Relaxed structures: Ia-3 Lu2O3(100) on I-42m Zr3GeO8(001)

1 cell of Lu2O3(100) on 4 of Zr3GeO8(001), with [010] along [100]; the film is strained by −2.2% and −2.2% in the plane and +2.3% along its normal. The learned potential PET-MAD placed the film on the substrate, for up to three pairs of terminations. DFT then relaxed up to 6 Å on each side of the interface, with the rest of the substrate held and the rest of the film rigid, and the same atoms of each slab alone.

The interface (16 Ge, 64 Lu, 224 O and 48 Zr atoms), relaxed in r2SCAN+rVV10:
352
Lattice="10.0177 0 0 0 10.0177 0 0 0 57.6" pbc="T T F"
O 1.334 1.342 6.809
O 6.343 1.342 6.809
O 3.663 3.671 6.808
O 8.671 3.671 6.808
O 1.334 6.351 6.809
O 6.343 6.351 6.809
O 3.663 8.68 6.808
O 8.671 8.68 6.808
Ge 2.499 2.505 7.514
Ge 7.508 2.505 7.514
Ge 2.499 7.514 7.514
Ge 7.508 7.514 7.514
Zr 5.003 0.002 7.745
Zr 10.012 0.002 7.745
Zr 5.003 5.011 7.745
Zr 10.012 5.011 7.745
O 3.58 1.425 8.476
O 8.589 1.425 8.476
O 1.418 3.585 8.477
O 6.427 3.585 8.477
O 3.58 6.434 8.476
O 8.589 6.434 8.476
O 1.418 8.594 8.477
O 6.427 8.594 8.477
O 0.961 0.966 9.411
O 5.97 0.966 9.411
O 4.038 4.044 9.41
O 9.047 4.044 9.41
O 0.961 5.975 9.411
O 5.97 5.975 9.411
O 4.038 9.053 9.41
O 9.047 9.053 9.41
Zr 2.501 0.003 10.301
Zr 7.51 0.003 10.301
Zr 5.007 2.507 10.3
Zr 10.016 2.507 10.3
Zr 2.501 5.012 10.301
Zr 7.51 5.012 10.301
Zr 5.007 7.516 10.3
Zr 10.016 7.516 10.3
O 3.478 1.532 11.231
O 8.487 1.532 11.231
O 1.53 3.48 11.23
O 6.539 3.48 11.23
O 3.478 6.541 11.231
O 8.487 6.541 11.231
O 1.53 8.489 11.23
O 6.539 8.489 11.23
O 1.069 1.069 11.993
O 6.078 1.069 11.993
O 3.94 3.94 11.993
O 8.949 3.94 11.993
O 1.069 6.078 11.993
O 6.078 6.078 11.993
O 3.94 8.949 11.993
O 8.949 8.949 11.993
Ge 0 0 12.93
Ge 5.009 0 12.93
Zr 2.504 2.504 12.93
Zr 7.513 2.504 12.93
Ge 0 5.009 12.93
Ge 5.009 5.009 12.93
Zr 2.504 7.513 12.93
Zr 7.513 7.513 12.93
O 3.94 1.069 13.867
O 8.949 1.069 13.867
O 1.069 3.94 13.867
O 6.078 3.94 13.867
O 3.94 6.078 13.867
O 8.949 6.078 13.867
O 1.069 8.949 13.867
O 6.078 8.949 13.867
O 1.519 1.519 14.592
O 6.528 1.519 14.592
O 3.49 3.49 14.592
O 8.499 3.49 14.592
O 1.519 6.528 14.592
O 6.528 6.528 14.592
O 3.49 8.499 14.592
O 8.499 8.499 14.592
Zr 2.504 0 15.544
Zr 7.513 0 15.544
Zr 0 2.504 15.544
Zr 5.009 2.504 15.544
Zr 2.504 5.009 15.544
Zr 7.513 5.009 15.544
Zr 0 7.513 15.544
Zr 5.009 7.513 15.544
O 4.023 0.986 16.495
O 9.032 0.986 16.495
O 0.986 4.023 16.495
O 5.994 4.023 16.495
O 4.023 5.994 16.495
O 9.032 5.994 16.495
O 0.986 9.032 16.495
O 5.994 9.032 16.495
O 1.435 1.435 17.22
O 6.444 1.435 17.22
O 3.573 3.573 17.22
O 8.582 3.573 17.22
O 1.435 6.444 17.22
O 6.444 6.444 17.22
O 3.573 8.582 17.22
O 8.582 8.582 17.22
Zr 0 0 18.157
Zr 5.009 0 18.157
Ge 2.504 2.504 18.157
Ge 7.513 2.504 18.157
Zr 0 5.009 18.157
Zr 5.009 5.009 18.157
Ge 2.504 7.513 18.157
Ge 7.513 7.513 18.157
O 3.573 1.435 19.094
O 8.582 1.435 19.094
O 1.435 3.573 19.094
O 6.444 3.573 19.094
O 3.573 6.444 19.094
O 8.582 6.444 19.094
O 1.435 8.582 19.094
O 6.444 8.582 19.094
O 0.986 0.986 19.819
O 5.994 0.986 19.819
O 4.023 4.023 19.819
O 9.032 4.023 19.819
O 0.986 5.994 19.819
O 5.994 5.994 19.819
O 4.023 9.032 19.819
O 9.032 9.032 19.819
Zr 2.504 0 20.771
Zr 7.513 0 20.771
Zr 0 2.504 20.771
Zr 5.009 2.504 20.771
Zr 2.504 5.009 20.771
Zr 7.513 5.009 20.771
Zr 0 7.513 20.771
Zr 5.009 7.513 20.771
O 3.501 1.507 21.74
O 8.492 1.533 21.731
O 1.51 3.5 21.739
O 6.535 3.474 21.731
O 3.48 6.535 21.709
O 8.505 6.52 21.7
O 1.532 8.489 21.708
O 6.524 8.504 21.7
O 1.066 1.087 22.436
O 3.944 3.918 22.437
O 6.066 6.054 22.401
O 8.963 8.97 22.4
O 6.096 1.067 22.512
O 8.932 3.939 22.511
O 1.084 6.079 22.471
O 3.928 8.943 22.471
Zr 7.514 7.511 23.327
Ge 10.014 0.011 23.365
Zr 2.504 2.502 23.371
Ge 5.014 4.995 23.365
Ge 10 5.043 23.392
Zr 2.505 7.511 23.421
Ge 5.029 9.979 23.393
Zr 7.513 2.503 23.46
O 3.97 1.027 24.35
O 8.977 1.094 24.335
O 6.05 3.912 24.337
O 1.038 3.976 24.349
O 3.89 6.026 24.271
O 8.959 6.151 24.271
O 6.073 8.874 24.274
O 1.124 8.999 24.268
O 6.502 6.473 24.898
O 8.529 8.55 24.895
O 1.5 1.523 25.034
O 3.508 3.48 25.035
O 1.485 6.563 25.145
O 3.524 8.458 25.145
O 6.57 1.492 25.218
O 8.454 3.51 25.216
Zr 2.478 5.006 25.898
Zr 2.525 10.011 25.898
Zr 4.968 2.433 25.976
Zr 0.035 2.564 25.974
Zr 5.173 7.526 26.007
Zr 9.848 7.488 26.008
Zr 7.351 5.073 26.087
Zr 7.668 9.941 26.084
O 9.023 5.873 26.849
O 3.783 6.072 26.932
O 1.22 8.947 26.931
O 5.999 9.139 26.852
O 9.088 1.2 27.084
O 3.555 1.385 27.069
O 1.448 3.614 27.068
O 5.933 3.797 27.087
O 6.363 6.446 27.411
O 8.655 8.567 27.41
Lu 4.911 5.395 28.681
Lu 0.087 9.621 28.68
Lu 2.498 2.499 28.958
Lu 7.506 7.51 28.97
O 0.856 1.261 29.679
O 4.141 3.738 29.679
O 8.929 6.163 29.889
O 3.595 6.471 29.882
O 1.402 8.545 29.883
O 6.083 8.855 29.89
O 6.249 6.114 30.19
O 8.765 8.904 30.189
O 3.559 1.221 30.278
O 1.437 3.777 30.277
Lu 0.104 7.428 31.106
Lu 4.891 7.589 31.106
Lu 2.826 5.037 31.185
Lu 2.169 9.979 31.185
Lu 0.166 2.499 31.287
Lu 4.83 2.5 31.287
Lu 7.783 5.238 31.343
Lu 7.23 9.779 31.344
O 8.726 1.091 32.24
O 6.288 3.909 32.24
O 1.32 6.038 32.294
O 3.675 8.978 32.294
O 5.988 1.164 32.547
O 9.026 3.835 32.547
O 1.428 1.53 32.604
O 3.568 3.469 32.604
O 8.613 6.611 32.648
O 6.4 8.406 32.648
O 4.061 6.234 32.689
O 0.934 8.782 32.689
Lu 7.507 2.5 33.442
Lu 2.498 7.508 33.484
Lu 10.015 0.301 33.827
Lu 4.998 4.697 33.827
Lu 0.008 5.345 33.831
Lu 4.987 9.671 33.83
Lu 2.498 2.499 34.208
Lu 7.507 7.509 34.229
O 4.053 1.204 34.99
O 0.941 3.793 34.991
O 5.959 6.214 34.987
O 9.054 8.802 34.989
O 8.571 1.523 35.094
O 6.443 3.477 35.095
O 1.427 6.554 35.09
O 3.57 8.46 35.09
O 1.304 1.055 35.405
O 3.695 3.94 35.407
O 8.717 6.064 35.405
O 6.297 8.956 35.405
Lu 5.005 2.498 36.452
Lu 10.011 2.498 36.453
Lu 2.163 5.014 36.452
Lu 7.173 5.014 36.453
Lu 5.003 7.508 36.454
Lu 10.012 7.509 36.453
Lu 2.835 10.002 36.452
Lu 7.842 10.003 36.454
O 6.315 1.057 37.501
O 8.702 3.943 37.502
O 3.709 6.06 37.501
O 1.289 8.957 37.5
O 3.567 1.521 37.812
O 1.432 3.474 37.81
O 6.436 6.552 37.817
O 8.579 8.463 37.816
O 9.062 1.204 37.915
O 5.95 3.792 37.915
O 0.951 6.214 37.917
O 4.046 8.801 37.917
Lu 7.509 2.497 38.726
Lu 2.497 7.509 38.736
Lu 5.007 0.322 39.07
Lu 10.007 4.677 39.07
Lu 5.006 5.329 39.075
Lu 10.008 9.686 39.075
Lu 2.498 2.5 39.409
Lu 7.508 7.507 39.419
O 0.95 1.205 40.226
O 4.045 3.793 40.228
O 9.061 6.213 40.23
O 5.95 8.802 40.23
O 6.435 1.545 40.329
O 8.579 3.452 40.329
O 3.562 6.532 40.334
O 1.434 8.486 40.334
O 3.709 1.055 40.644
O 1.288 3.947 40.644
O 6.313 6.064 40.644
O 8.704 8.949 40.646
Lu 2.165 0.005 41.692
Lu 7.172 0.005 41.691
Lu 5.004 2.5 41.693
Lu 10.012 2.499 41.693
Lu 2.833 4.994 41.693
Lu 7.844 4.993 41.691
Lu 5.003 7.507 41.692
Lu 10.014 7.506 41.691
O 8.717 1.051 42.74
O 6.298 3.948 42.739
O 1.307 6.066 42.74
O 3.693 8.951 42.741
O 6.441 8.483 43.049
O 1.427 1.543 43.056
O 3.57 3.454 43.056
O 8.576 6.53 43.051
O 5.96 1.206 43.156
O 9.055 3.792 43.156
O 4.053 6.212 43.154
O 0.941 8.8 43.154
Lu 7.506 2.499 43.954
Lu 2.498 7.506 43.979
Lu 10.016 0.322 44.336
Lu 4.995 4.674 44.336
Lu 10.017 5.294 44.339
Lu 4.998 9.719 44.34
Lu 2.499 2.497 44.667
Lu 7.507 7.505 44.707
O 4.07 1.252 45.494
O 8.623 1.6 45.536
O 6.39 3.396 45.536
O 0.924 3.739 45.495
O 5.987 6.173 45.627
O 1.411 6.538 45.597
O 3.585 8.475 45.6
O 9.03 8.838 45.623
O 1.344 0.98 45.87
O 3.653 4.012 45.869
O 8.721 6.101 45.913
O 6.295 8.911 45.915
Lu 7.756 0.244 46.871
Lu 7.256 4.748 46.873
Lu 0.099 7.493 46.905
Lu 4.896 7.518 46.905
Lu 2.873 0.078 47.002
Lu 2.118 4.912 47.001
Lu 0.106 2.327 47.129
Lu 4.889 2.665 47.124
O 6.151 1.09 47.879
O 8.864 3.907 47.884
O 3.545 6.212 47.889
O 1.457 8.791 47.902
O 8.914 1.089 48.365
O 3.511 1.554 48.354
O 1.476 3.449 48.359
O 6.101 3.898 48.367
O 0.785 6.278 48.599
O 4.22 8.716 48.616
Lu 2.498 7.495 49.077
Lu 4.942 0.546 49.477
Lu 7.507 2.493 49.537
Lu 0.046 4.453 49.481
O 6.228 1.39 50.723
O 8.785 3.608 50.715

The strained slab of Ia-3 Lu2O3(100) alone (64 Lu and 96 O atoms), relaxed in r2SCAN+rVV10:
160
Lattice="10.0177 0 0 0 10.0177 0 0 0 38.4" pbc="T T F"
O 6.242 6.412 7.655
O 8.765 8.594 7.653
Lu 7.504 7.503 8.84
Lu 4.946 5.548 8.856
Lu 0.047 9.456 8.856
Lu 2.496 2.495 9.257
O 0.781 1.283 9.724
O 4.21 3.707 9.726
O 8.916 6.114 9.981
O 3.543 6.536 10
O 1.45 8.468 10.002
O 6.093 8.893 9.981
O 6.161 6.091 10.445
O 8.848 8.914 10.446
O 3.504 1.236 10.458
O 1.487 3.754 10.458
Lu 0.087 7.359 11.212
Lu 4.904 7.647 11.211
Lu 2.87 5.084 11.34
Lu 2.121 9.922 11.339
Lu 0.12 2.474 11.425
Lu 4.872 2.516 11.425
Lu 7.761 5.255 11.447
Lu 7.248 9.752 11.447
O 8.721 1.099 12.38
O 6.289 3.89 12.381
O 1.334 6.01 12.43
O 3.657 8.996 12.43
O 5.986 1.159 12.669
O 1.41 1.521 12.719
O 3.582 3.468 12.72
O 9.023 3.83 12.669
O 4.061 6.245 12.82
O 8.621 6.601 12.773
O 6.388 8.405 12.772
O 0.93 8.762 12.82
Lu 7.505 2.494 13.572
Lu 2.496 7.503 13.619
Lu 10.007 0.29 13.957
Lu 5.003 4.699 13.957
Lu 0.001 5.335 13.956
Lu 4.99 9.671 13.955
Lu 2.496 2.494 14.326
Lu 7.505 7.503 14.345
O 4.051 1.199 15.118
O 0.939 3.788 15.118
O 5.957 6.209 15.114
O 9.053 8.797 15.116
O 8.569 1.518 15.222
O 6.441 3.472 15.222
O 1.425 6.549 15.217
O 3.568 8.455 15.217
O 1.302 1.05 15.532
O 3.693 3.935 15.534
O 8.716 6.059 15.532
O 6.296 8.951 15.532
Lu 5.003 2.493 16.579
Lu 10.01 2.493 16.58
Lu 2.162 5.009 16.579
Lu 7.172 5.009 16.58
Lu 5.001 7.503 16.581
Lu 10.011 7.504 16.581
Lu 2.834 9.997 16.579
Lu 7.841 9.998 16.581
O 6.314 1.052 17.628
O 8.7 3.938 17.629
O 3.707 6.055 17.628
O 1.287 8.952 17.628
O 3.565 1.516 17.939
O 1.431 3.469 17.937
O 6.434 6.547 17.944
O 8.577 8.458 17.944
O 9.06 1.199 18.042
O 5.948 3.787 18.042
O 0.949 6.209 18.044
O 4.044 8.796 18.044
Lu 7.507 2.492 18.853
Lu 2.495 7.504 18.864
Lu 5.005 0.317 19.197
Lu 10.005 4.672 19.197
Lu 5.004 5.324 19.202
Lu 10.006 9.681 19.203
Lu 2.497 2.495 19.536
Lu 7.506 7.502 19.546
O 0.949 1.2 20.354
O 4.044 3.788 20.355
O 9.059 6.208 20.357
O 5.948 8.797 20.357
O 6.434 1.54 20.456
O 8.577 3.447 20.456
O 3.561 6.527 20.461
O 1.432 8.481 20.461
O 3.707 1.05 20.771
O 1.287 3.942 20.771
O 6.311 6.059 20.771
O 8.702 8.944 20.773
Lu 2.163 0 21.819
Lu 7.171 0 21.818
Lu 5.002 2.495 21.82
Lu 10.01 2.494 21.82
Lu 2.832 4.989 21.82
Lu 7.843 4.988 21.818
Lu 5.001 7.502 21.819
Lu 10.012 7.501 21.818
O 8.716 1.046 22.867
O 6.296 3.943 22.867
O 1.305 6.061 22.867
O 3.691 8.946 22.868
O 1.425 1.538 23.183
O 3.568 3.449 23.183
O 8.574 6.525 23.178
O 6.439 8.478 23.176
O 5.958 1.2 23.284
O 9.053 3.787 23.283
O 4.052 6.207 23.281
O 0.94 8.795 23.282
Lu 7.504 2.494 24.081
Lu 2.496 7.501 24.106
Lu 10.015 0.317 24.463
Lu 4.993 4.669 24.463
Lu 10.015 5.289 24.466
Lu 4.996 9.714 24.468
Lu 2.497 2.492 24.794
Lu 7.506 7.5 24.834
O 4.068 1.247 25.622
O 0.922 3.734 25.622
O 8.621 1.595 25.663
O 6.388 3.391 25.663
O 1.409 6.533 25.724
O 3.583 8.47 25.727
O 5.985 6.168 25.754
O 9.028 8.833 25.751
O 1.342 0.975 25.997
O 3.652 4.007 25.996
O 8.719 6.096 26.04
O 6.293 8.906 26.043
Lu 7.754 0.239 26.998
Lu 7.254 4.743 27
Lu 0.098 7.488 27.032
Lu 4.894 7.513 27.032
Lu 2.871 0.073 27.129
Lu 2.116 4.907 27.128
Lu 0.104 2.322 27.256
Lu 4.887 2.66 27.251
O 6.149 1.085 28.006
O 8.862 3.902 28.011
O 3.543 6.207 28.017
O 1.456 8.786 28.029
O 8.912 1.084 28.492
O 3.51 1.549 28.481
O 1.474 3.444 28.486
O 6.099 3.893 28.494
O 0.783 6.273 28.726
O 4.218 8.711 28.744
Lu 2.497 7.49 29.205
Lu 4.94 0.541 29.605
Lu 0.044 4.448 29.608
Lu 7.505 2.488 29.664
O 6.226 1.385 30.85
O 8.784 3.603 30.842

The interface (16 Ge, 64 Lu, 224 O and 48 Zr atoms), relaxed in r2SCAN+rVV10:
352
Lattice="10.0177 0 0 0 10.0177 0 0 0 57.6" pbc="T T F"
O 1.163 1.177 6.781
O 6.172 1.177 6.781
O 3.839 3.853 6.782
O 8.848 3.853 6.782
O 1.163 6.186 6.781
O 6.172 6.186 6.781
O 3.839 8.861 6.782
O 8.848 8.861 6.782
Zr 2.498 0.009 7.739
Zr 7.507 0.009 7.739
Zr 5.004 2.514 7.739
Zr 10.013 2.514 7.739
Zr 2.498 5.018 7.739
Zr 7.507 5.018 7.739
Zr 5.004 7.523 7.739
Zr 10.013 7.523 7.739
O 3.505 1.508 8.631
O 8.514 1.508 8.631
O 1.502 3.511 8.63
O 6.511 3.511 8.63
O 3.505 6.516 8.631
O 8.514 6.516 8.631
O 1.502 8.52 8.63
O 6.511 8.52 8.63
O 1.074 1.077 9.457
O 6.083 1.077 9.457
O 3.936 3.934 9.456
O 8.945 3.934 9.456
O 1.074 6.085 9.457
O 6.083 6.085 9.457
O 3.936 8.943 9.456
O 8.945 8.943 9.456
Zr 2.503 2.506 10.343
Zr 7.512 2.506 10.343
Zr 2.503 7.514 10.343
Zr 7.512 7.514 10.343
Ge 0 0 10.367
Ge 5.009 0 10.367
Ge 0 5.009 10.367
Ge 5.009 5.009 10.367
O 3.93 1.078 11.279
O 8.939 1.078 11.279
O 1.079 3.932 11.28
O 6.088 3.932 11.28
O 3.93 6.087 11.279
O 8.939 6.087 11.279
O 1.079 8.941 11.28
O 6.088 8.941 11.28
O 1.519 1.519 12.023
O 6.528 1.519 12.023
O 3.49 3.49 12.023
O 8.499 3.49 12.023
O 1.519 6.528 12.023
O 6.528 6.528 12.023
O 3.49 8.499 12.023
O 8.499 8.499 12.023
Zr 2.504 0 12.975
Zr 7.513 0 12.975
Zr 0 2.504 12.975
Zr 5.009 2.504 12.975
Zr 2.504 5.009 12.975
Zr 7.513 5.009 12.975
Zr 0 7.513 12.975
Zr 5.009 7.513 12.975
O 4.023 0.986 13.926
O 9.032 0.986 13.926
O 0.986 4.023 13.926
O 5.994 4.023 13.926
O 4.023 5.994 13.926
O 9.032 5.994 13.926
O 0.986 9.032 13.926
O 5.994 9.032 13.926
O 1.435 1.435 14.651
O 6.444 1.435 14.651
O 3.573 3.573 14.651
O 8.582 3.573 14.651
O 1.435 6.444 14.651
O 6.444 6.444 14.651
O 3.573 8.582 14.651
O 8.582 8.582 14.651
Zr 0 0 15.588
Zr 5.009 0 15.588
Ge 2.504 2.504 15.588
Ge 7.513 2.504 15.588
Zr 0 5.009 15.588
Zr 5.009 5.009 15.588
Ge 2.504 7.513 15.588
Ge 7.513 7.513 15.588
O 3.573 1.435 16.525
O 8.582 1.435 16.525
O 1.435 3.573 16.525
O 6.444 3.573 16.525
O 3.573 6.444 16.525
O 8.582 6.444 16.525
O 1.435 8.582 16.525
O 6.444 8.582 16.525
O 0.986 0.986 17.25
O 5.994 0.986 17.25
O 4.023 4.023 17.25
O 9.032 4.023 17.25
O 0.986 5.994 17.25
O 5.994 5.994 17.25
O 4.023 9.032 17.25
O 9.032 9.032 17.25
Zr 2.504 0 18.202
Zr 7.513 0 18.202
Zr 0 2.504 18.202
Zr 5.009 2.504 18.202
Zr 2.504 5.009 18.202
Zr 7.513 5.009 18.202
Zr 0 7.513 18.202
Zr 5.009 7.513 18.202
O 3.49 1.519 19.153
O 8.499 1.519 19.153
O 1.519 3.49 19.153
O 6.528 3.49 19.153
O 3.49 6.528 19.153
O 8.499 6.528 19.153
O 1.519 8.499 19.153
O 6.528 8.499 19.153
O 1.069 1.069 19.878
O 6.078 1.069 19.878
O 3.94 3.94 19.878
O 8.949 3.94 19.878
O 1.069 6.078 19.878
O 6.078 6.078 19.878
O 3.94 8.949 19.878
O 8.949 8.949 19.878
Ge 0 0 20.815
Ge 5.009 0 20.815
Zr 2.504 2.504 20.815
Zr 7.513 2.504 20.815
Ge 0 5.009 20.815
Ge 5.009 5.009 20.815
Zr 2.504 7.513 20.815
Zr 7.513 7.513 20.815
O 3.96 1.087 21.746
O 8.944 1.066 21.738
O 1.065 3.935 21.744
O 6.061 3.917 21.731
O 3.936 6.077 21.74
O 8.96 6.1 21.727
O 1.053 8.935 21.747
O 6.087 8.955 21.736
O 8.522 3.509 22.412
O 6.509 6.501 22.415
O 1.55 1.511 22.518
O 3.474 3.5 22.523
O 1.529 6.516 22.519
O 3.485 8.488 22.514
O 6.564 1.544 22.574
O 8.476 8.47 22.559
Zr 4.995 2.537 23.424
Zr 10.004 2.521 23.401
Zr 7.521 5.014 23.366
Zr 5.02 7.475 23.423
Zr 10.006 7.469 23.43
Zr 7.535 0.011 23.496
Zr 2.503 5.021 23.48
Zr 2.524 10.014 23.481
O 9.186 0.88 24.31
O 6.046 4.016 24.319
O 9.098 5.88 24.299
O 5.982 9.024 24.326
O 4.118 0.974 24.36
O 1.054 3.953 24.384
O 4.067 5.934 24.369
O 1.028 8.913 24.373
O 8.633 3.436 24.999
O 6.516 6.453 24.994
O 1.564 1.255 25.227
O 3.614 8.592 25.203
O 3.721 3.452 25.323
O 1.453 6.395 25.31
O 6.69 1.264 25.406
O 8.515 8.584 25.372
Zr 9.926 4.91 25.994
Zr 5.223 4.979 25.999
Zr 0.001 9.896 25.957
Zr 5.148 10.011 25.965
Ge 2.639 2.331 26.174
Ge 2.52 7.538 26.156
Ge 7.765 2.541 26.32
Ge 7.403 7.344 26.308
O 6.356 3.451 26.898
O 8.811 6.431 26.882
O 8.937 1.294 27.03
O 1.472 3.364 26.997
O 3.685 6.498 26.985
O 6.244 8.589 27.025
O 3.614 1.08 27.073
O 1.548 8.78 27.061
O 8.856 3.87 27.422
O 6.313 6.008 27.42
Lu 0.217 2.823 28.703
Lu 4.922 7.029 28.71
Lu 7.567 4.916 28.895
Lu 2.567 9.932 28.971
O 0.899 1.119 29.66
O 4.234 8.728 29.662
O 6.147 3.58 29.889
O 1.485 3.888 29.934
O 3.646 5.959 29.925
O 8.992 6.255 29.887
O 8.834 3.526 30.179
O 6.309 6.308 30.184
O 3.608 1.188 30.302
O 1.522 8.655 30.296
Lu 4.971 4.84 31.119
Lu 0.149 4.997 31.121
Lu 2.239 2.45 31.227
Lu 2.884 7.388 31.224
Lu 7.303 2.656 31.331
Lu 7.84 7.181 31.33
Lu 0.23 9.923 31.3
Lu 4.895 9.936 31.306
O 8.792 1.317 32.247
O 6.35 8.52 32.247
O 3.745 3.451 32.311
O 1.378 6.388 32.309
O 9.087 8.589 32.55
O 1.489 0.875 32.619
O 6.058 1.249 32.554
O 3.634 8.961 32.619
O 0.997 3.644 32.715
O 6.471 4.017 32.654
O 8.67 5.82 32.655
O 4.126 6.194 32.712
Lu 7.572 9.927 33.446
Lu 2.562 4.919 33.499
Lu 0.057 2.105 33.84
Lu 5.058 2.755 33.841
Lu 0.066 7.083 33.841
Lu 5.067 7.731 33.84
Lu 7.571 4.918 34.238
Lu 2.562 9.927 34.223
O 4.117 1.205 35.001
O 9.118 3.625 34.999
O 6.023 6.213 34.998
O 1.005 8.633 35.001
O 8.635 0.886 35.105
O 3.634 3.966 35.1
O 1.491 5.873 35.1
O 6.507 8.949 35.105
O 1.368 1.353 35.416
O 6.361 3.471 35.415
O 8.781 6.363 35.415
O 3.759 8.486 35.417
Lu 2.9 2.425 36.463
Lu 7.906 2.424 36.465
Lu 0.059 4.917 36.464
Lu 5.067 4.919 36.465
Lu 2.228 7.413 36.463
Lu 7.237 7.413 36.464
Lu 0.058 9.928 36.463
Lu 5.069 9.929 36.462
O 6.38 1.352 37.512
O 1.353 3.469 37.511
O 3.773 6.366 37.512
O 8.766 8.484 37.512
O 3.631 0.888 37.822
O 8.643 3.963 37.827
O 6.5 5.874 37.827
O 1.496 8.952 37.821
O 9.126 1.205 37.925
O 4.11 3.625 37.928
O 1.015 6.212 37.928
O 6.014 8.635 37.926
Lu 2.561 4.917 38.747
Lu 7.573 9.929 38.737
Lu 5.071 2.087 39.08
Lu 0.054 2.741 39.086
Lu 5.07 7.097 39.085
Lu 0.053 7.75 39.081
Lu 7.572 4.919 39.429
Lu 2.563 9.927 39.42
O 1.014 1.204 40.237
O 6.014 3.624 40.24
O 9.125 6.214 40.24
O 4.109 8.634 40.239
O 6.5 0.864 40.34
O 1.498 3.94 40.344
O 3.626 5.894 40.344
O 8.643 8.975 40.339
O 3.773 1.354 40.654
O 8.768 3.477 40.656
O 6.377 6.362 40.655
O 1.353 8.479 40.655
Lu 2.229 2.404 41.703
Lu 7.236 2.404 41.702
Lu 0.06 4.92 41.701
Lu 5.067 4.92 41.702
Lu 2.898 7.433 41.704
Lu 7.908 7.433 41.702
Lu 0.058 9.928 41.704
Lu 5.068 9.926 41.703
O 8.781 1.358 42.751
O 3.757 3.475 42.752
O 1.371 6.361 42.751
O 6.362 8.478 42.75
O 1.491 0.866 43.066
O 6.505 3.943 43.06
O 8.64 5.896 43.061
O 3.634 8.972 43.066
O 6.024 1.203 43.167
O 1.005 3.626 43.165
O 4.117 6.214 43.164
O 9.119 8.634 43.167
Lu 2.562 4.92 43.989
Lu 7.57 9.927 43.965
Lu 0.063 2.087 44.346
Lu 0.063 7.133 44.35
Lu 5.059 7.752 44.346
Lu 5.062 2.708 44.351
Lu 7.572 4.921 44.717
Lu 2.563 9.93 44.678
O 8.687 0.809 45.547
O 4.134 1.157 45.505
O 0.988 8.688 45.506
O 6.454 9.03 45.546
O 9.094 3.588 45.634
O 3.649 3.951 45.611
O 1.475 5.889 45.608
O 6.051 6.253 45.638
O 1.408 1.429 45.88
O 6.359 3.515 45.926
O 8.785 6.325 45.924
O 3.717 8.415 45.88
Lu 7.82 2.165 46.882
Lu 0.164 4.934 46.915
Lu 4.96 4.909 46.916
Lu 7.32 7.678 46.884
Lu 2.937 2.33 47.013
Lu 2.182 7.514 47.011
Lu 0.17 0.082 47.14
Lu 4.953 9.762 47.135
O 6.215 1.319 47.889
O 1.521 3.636 47.912
O 3.609 6.214 47.9
O 8.928 8.52 47.895
O 3.575 0.855 48.364
O 8.978 1.32 48.376
O 6.165 8.529 48.378
O 1.54 8.977 48.369
O 4.284 3.71 48.627
O 0.849 6.148 48.609
Lu 2.563 4.931 49.088
Lu 5.006 1.863 49.488
Lu 0.11 7.974 49.492
Lu 7.571 9.933 49.547
O 6.292 1.019 50.733
O 8.849 8.818 50.726
